Relaxed structures: Cr3B2

Films of Cr3B2 with (101) faces were cut to different thicknesses. Each has the bulk's composition, and bare surfaces. The in-plane lattice was held at the bulk's, and all atoms relaxed.

The (101) surface of Cr3B2 (P4/mbm), 5.1 Å film, spin-polarized, relaxed in PBEsol (doubtful):
20
Lattice="5.5233 0 0 0 6.2154 0 0 0 17.6856" pbc="T T F"
Cr 4.524 0.915 6.65
B 2.092 4.314 6.765
Cr 5.499 4.939 6.938
B 3.342 5.453 7.133
Cr 1.067 2.726 7.515
Cr 3.693 3.473 7.766
B 0.669 0.615 7.865
Cr 2.782 1.136 8.163
B 4.925 1.767 8.456
Cr 1.786 5.179 8.676
Cr 4.547 5.785 9.01
B 2.163 2.981 9.23
Cr 0.02 3.612 9.523
B 3.43 4.133 9.821
Cr 0.931 1.275 9.919
Cr 3.829 2.022 10.17
B 0.581 5.51 10.553
Cr 2.737 6.025 10.748
B 4.853 0.434 10.921
Cr 1.762 3.833 11.036

The (101) surface of Cr3B2 (P4/mbm), 6.3 Å film, spin-polarized, relaxed in PBEsol (doubtful):
25
Lattice="5.5233 0 0 0 6.2154 0 0 0 18.9521" pbc="T T F"
Cr 4.508 0.93 6.642
B 2.069 4.327 6.784
Cr 5.479 4.918 7.002
B 3.344 5.452 7.135
Cr 1.063 2.72 7.495
B 0.664 0.623 7.842
Cr 3.69 3.467 7.786
Cr 2.761 1.144 8.119
B 4.91 1.755 8.477
Cr 1.773 5.201 8.694
Cr 4.574 5.854 9.006
B 2.134 3.025 9.214
Cr 0 3.601 9.476
B 3.389 4.177 9.738
Cr 0.95 1.348 9.946
Cr 3.75 2.001 10.258
B 0.613 5.447 10.475
Cr 2.762 6.058 10.833
B 4.86 0.364 11.11
Cr 1.833 3.735 11.166
Cr 4.46 4.482 11.457
B 2.179 1.75 11.817
Cr 0.045 2.284 11.95
B 3.454 2.875 12.168
Cr 1.015 0.057 12.31

The (101) surface of Cr3B2 (P4/mbm), 7.6 Å film, relaxed in PBEsol:
30
Lattice="5.5233 0 0 0 6.2154 0 0 0 20.2186" pbc="T T F"
Cr 4.49 0.942 6.704
B 2.068 4.33 6.765
Cr 5.475 4.939 6.978
B 3.347 5.461 7.107
Cr 1.069 2.724 7.506
B 0.66 0.63 7.847
Cr 3.708 3.5 7.773
Cr 2.78 1.141 8.13
B 4.913 1.767 8.494
Cr 1.779 5.198 8.668
Cr 4.577 5.855 9.037
B 2.152 3.038 9.207
Cr 0.02 3.613 9.424
B 3.401 4.178 9.756
Cr 0.988 1.352 9.952
Cr 3.75 2.089 10.267
B 0.639 5.478 10.463
Cr 2.781 6.043 10.794
B 4.913 0.402 11.012
Cr 1.815 3.802 11.181
Cr 4.54 4.458 11.551
B 2.152 1.674 11.725
Cr 0.018 2.299 12.088
B 3.421 2.811 12.371
Cr 0.946 6.156 12.445
Cr 3.831 0.716 12.712
B 0.585 4.195 13.112
Cr 2.713 4.717 13.241
Cr 1.728 2.499 13.515
B 4.829 5.326 13.453

The (101) surface of Cr3B2 (P4/mbm), 8.9 Å film, relaxed in PBEsol:
35
Lattice="5.5233 0 0 0 6.2154 0 0 0 21.4851" pbc="T T F"
Cr 4.474 0.938 6.696
B 2.052 4.332 6.764
Cr 5.453 4.938 6.972
B 3.328 5.463 7.104
Cr 1.065 2.726 7.499
B 0.649 0.631 7.838
Cr 3.698 3.503 7.774
Cr 2.76 1.149 8.109
B 4.898 1.771 8.486
Cr 1.764 5.192 8.674
Cr 4.575 5.868 9.033
B 2.139 3.048 9.206
Cr 5.522 3.615 9.439
B 3.397 4.193 9.759
Cr 0.973 1.364 9.937
Cr 3.735 2.082 10.289
B 0.629 5.497 10.457
Cr 2.762 6.055 10.743
B 4.894 0.398 11.028
Cr 1.788 3.813 11.196
Cr 4.55 4.531 11.548
B 2.126 1.702 11.726
Cr 0.001 2.28 12.046
B 3.384 2.847 12.279
Cr 0.948 0.027 12.452
Cr 3.76 0.703 12.811
B 0.626 4.124 12.999
Cr 2.764 4.746 13.376
B 4.874 5.264 13.647
Cr 1.826 2.392 13.711
Cr 4.459 3.169 13.986
B 2.195 0.432 14.381
Cr 0.07 0.957 14.513
B 3.471 1.563 14.721
Cr 1.049 4.957 14.79
